Relaxed structures: Fm-3m KBr(100) on Pbca ZnAs(100)

5 cells of KBr(100) on 2 of ZnAs(100), with [031] along [011]; the film is strained by +2.9% and −1.4% in the plane and +0.1% along its normal. The learned potential PET-MAD placed the film on the substrate, for up to three pairs of terminations. DFT then relaxed up to 6 Å on each side of the interface, with the rest of the substrate held and the rest of the film rigid, and the same atoms of each slab alone.

The interface (64 As, 30 Br, 30 K and 64 Zn atoms), relaxed in r2SCAN+rVV10:
188
Lattice="7.2148 7.5307 0 -7.2148 7.5307 0 0 0 56" pbc="T T F"
As -0.565 0.799 7.42
As -3.038 4.56 7.416
As 4.177 4.56 7.416
As -0.565 8.33 7.42
Zn 0.923 2.309 8.52
Zn -4.521 6.079 8.512
Zn 2.693 6.079 8.512
Zn 0.923 9.84 8.52
Zn -1.099 4.926 8.82
Zn -2.499 8.694 8.831
Zn 4.716 8.694 8.831
Zn -1.099 12.456 8.82
As 0.463 6.848 9.093
As -4.061 10.615 9.092
As 3.153 10.615 9.092
As 0.463 14.379 9.093
As -0.515 3.058 10.476
As -3.086 6.817 10.475
As 4.129 6.817 10.475
As -0.515 10.589 10.476
Zn 0.83 0.99 11.102
Zn -4.432 4.752 11.099
Zn 2.783 4.752 11.099
Zn 0.83 8.521 11.102
Zn -0.83 6.522 11.43
Zn -2.771 10.288 11.432
Zn 4.444 10.288 11.432
Zn -0.83 14.053 11.43
As 0.539 4.55 12.066
As -4.14 8.314 12.067
As 3.075 8.314 12.067
As 0.539 12.081 12.066
As -0.534 0.765 13.306
As -3.074 4.53 13.306
As 4.141 4.53 13.306
As -0.534 8.295 13.306
Zn 0.836 2.761 13.863
Zn -4.444 6.526 13.863
Zn 2.771 6.526 13.863
Zn 0.836 10.291 13.863
Zn -0.836 4.77 14.303
Zn -2.771 8.535 14.303
Zn 4.444 8.535 14.303
Zn -0.836 12.301 14.303
As 0.534 6.766 14.86
As -4.141 10.531 14.86
As 3.073 10.531 14.86
As 0.534 14.297 14.86
As -0.534 3.001 16.136
As -3.074 6.766 16.136
As 4.141 6.766 16.136
As -0.534 10.531 16.136
Zn 0.836 1.005 16.693
Zn -4.444 4.77 16.693
Zn 2.771 4.77 16.693
Zn 0.836 8.535 16.693
Zn -0.836 6.526 17.133
Zn -2.771 10.291 17.133
Zn 4.444 10.291 17.133
Zn -0.836 14.057 17.133
As 0.534 4.53 17.69
As -4.141 8.295 17.69
As 3.073 8.295 17.69
As 0.534 12.061 17.69
As -0.534 0.765 18.967
As -3.074 4.53 18.967
As 4.141 4.53 18.967
As -0.534 8.295 18.967
Zn 0.836 2.761 19.524
Zn -4.444 6.526 19.524
Zn 2.771 6.526 19.524
Zn 0.836 10.291 19.524
Zn -0.836 4.77 19.964
Zn -2.771 8.535 19.964
Zn 4.444 8.535 19.964
Zn -0.836 12.301 19.964
As 0.534 6.766 20.521
As -4.141 10.531 20.521
As 3.073 10.531 20.521
As 0.534 14.297 20.521
As -0.534 3.001 21.797
As -3.074 6.766 21.797
As 4.141 6.766 21.797
As -0.534 10.531 21.797
Zn 0.836 1.005 22.354
Zn -4.444 4.77 22.354
Zn 2.771 4.77 22.354
Zn 0.836 8.535 22.354
Zn -0.836 6.526 22.794
Zn -2.771 10.291 22.794
Zn 4.444 10.291 22.794
Zn -0.836 14.057 22.794
As 0.534 4.53 23.351
As -4.141 8.295 23.351
As 3.073 8.295 23.351
As 0.534 12.061 23.351
As -0.55 0.77 24.597
As -3.058 4.549 24.591
As 4.153 4.536 24.602
As -0.55 8.306 24.6
Zn 0.811 2.75 25.206
Zn -4.436 6.517 25.204
Zn 2.791 6.513 25.202
Zn 0.827 10.278 25.191
Zn -0.827 4.735 25.618
Zn -2.785 8.498 25.619
Zn 4.435 8.489 25.618
Zn -0.827 12.256 25.612
As 0.543 6.815 26.169
As -4.155 10.581 26.18
As 3.075 10.571 26.152
As 0.529 14.332 26.174
As -0.483 3.096 27.579
As 4.065 6.824 27.594
As -3.127 6.853 27.595
As -0.46 10.579 27.585
Zn 1.077 1.157 27.812
Zn 1.129 8.656 27.831
Zn 2.505 12.439 27.796
Zn 2.494 4.899 27.857
Zn -0.869 6.156 28.206
Zn -2.726 9.885 28.184
Zn 4.49 9.942 28.183
Zn -0.897 13.661 28.192
As -4.23 8.329 29.238
As 0.586 12.089 29.219
As 0.568 4.558 29.279
As 3.066 8.36 29.253
Br 0.211 1.483 32.068
K -5.495 6.097 32.195
Br 1.688 6.084 32.248
K 0.285 9.16 32.194
K -4.131 10.539 32.213
Br 3.167 10.659 32.153
K -1.149 4.532 32.272
Br -2.491 7.521 32.283
K 4.538 7.575 32.266
Br -1.325 12.108 32.271
K 0.233 1.524 35.433
Br -1.192 4.529 35.497
Br -5.535 6.067 35.452
K 1.678 6.066 35.478
K -2.624 7.561 35.486
Br 4.557 7.586 35.493
Br 0.254 9.094 35.464
Br -4.112 10.561 35.465
K 3.124 10.598 35.455
K -1.224 12.087 35.482
Br 0.232 1.541 38.736
K -1.211 4.553 38.736
K -5.54 6.06 38.736
Br 1.675 6.06 38.736
Br -2.654 7.566 38.736
K 4.561 7.566 38.736
K 0.232 9.072 38.736
K -4.096 10.578 38.736
Br 3.118 10.578 38.736
Br -1.211 12.084 38.736
K 0.232 1.541 42.012
Br -1.211 4.553 42.012
Br -5.54 6.06 42.012
K 1.675 6.06 42.012
K -2.654 7.566 42.012
Br 4.561 7.566 42.012
Br 0.232 9.072 42.012
Br -4.096 10.578 42.012
K 3.118 10.578 42.012
K -1.211 12.084 42.012
Br 0.228 1.541 45.282
K -1.199 4.562 45.293
K -5.528 6.068 45.293
Br 1.671 6.06 45.282
Br -2.657 7.566 45.282
K 4.573 7.574 45.293
K 0.244 9.081 45.293
K -4.085 10.587 45.293
Br 3.114 10.578 45.282
Br -1.214 12.084 45.282
K 0.234 1.542 48.546
K 1.677 6.06 48.546
K -2.652 7.566 48.546
K 3.12 10.579 48.546
K -1.209 12.085 48.546
Br -1.21 4.553 48.563
Br -5.538 6.059 48.563
Br 4.562 7.565 48.563
Br 0.233 9.071 48.563
Br -4.095 10.577 48.563

The strained slab of Fm-3m KBr(100) alone (30 Br and 30 K atoms), relaxed in r2SCAN+rVV10:
60
Lattice="7.2148 7.5307 0 -7.2148 7.5307 0 0 0 30.24" pbc="T T F"
Br 0.221 1.55 6.931
Br 1.662 6.067 6.934
Br -2.667 7.571 6.939
Br 3.106 10.58 6.93
Br -1.223 12.082 6.933
K -1.224 4.559 6.962
K -5.551 6.061 6.966
K 4.553 7.562 6.967
K 0.218 9.076 6.961
K -4.112 10.585 6.966
K 0.215 1.545 10.2
Br -1.232 4.556 10.214
Br -5.558 6.063 10.218
K 1.657 6.063 10.207
K -2.667 7.56 10.207
Br 4.542 7.571 10.222
Br 0.213 9.072 10.215
Br -4.112 10.577 10.217
K 3.093 10.585 10.202
K -1.231 12.085 10.202
Br 0.217 1.534 13.482
K -1.226 4.546 13.482
K -5.555 6.053 13.482
Br 1.66 6.053 13.482
Br -2.669 7.559 13.482
K 4.546 7.559 13.482
K 0.217 9.065 13.482
K -4.112 10.571 13.482
Br 3.103 10.571 13.482
Br -1.226 12.077 13.482
K 0.217 1.534 16.758
Br -1.226 4.546 16.758
Br -5.555 6.053 16.758
K 1.66 6.053 16.758
K -2.669 7.559 16.758
Br 4.546 7.559 16.758
Br 0.217 9.065 16.758
Br -4.112 10.571 16.758
K 3.103 10.571 16.758
K -1.226 12.077 16.758
Br 0.213 1.534 20.029
K -1.214 4.555 20.04
K -5.543 6.061 20.04
Br 1.656 6.053 20.029
Br -2.673 7.559 20.029
K 4.557 7.567 20.04
K 0.228 9.073 20.04
K -4.1 10.58 20.04
Br 3.099 10.571 20.029
Br -1.23 12.077 20.029
K 0.218 1.535 23.292
Br -1.225 4.546 23.31
Br -5.554 6.052 23.31
K 1.661 6.053 23.292
K -2.667 7.559 23.292
Br 4.547 7.558 23.31
Br 0.218 9.064 23.31
Br -4.111 10.57 23.31
K 3.104 10.572 23.292
K -1.224 12.078 23.292
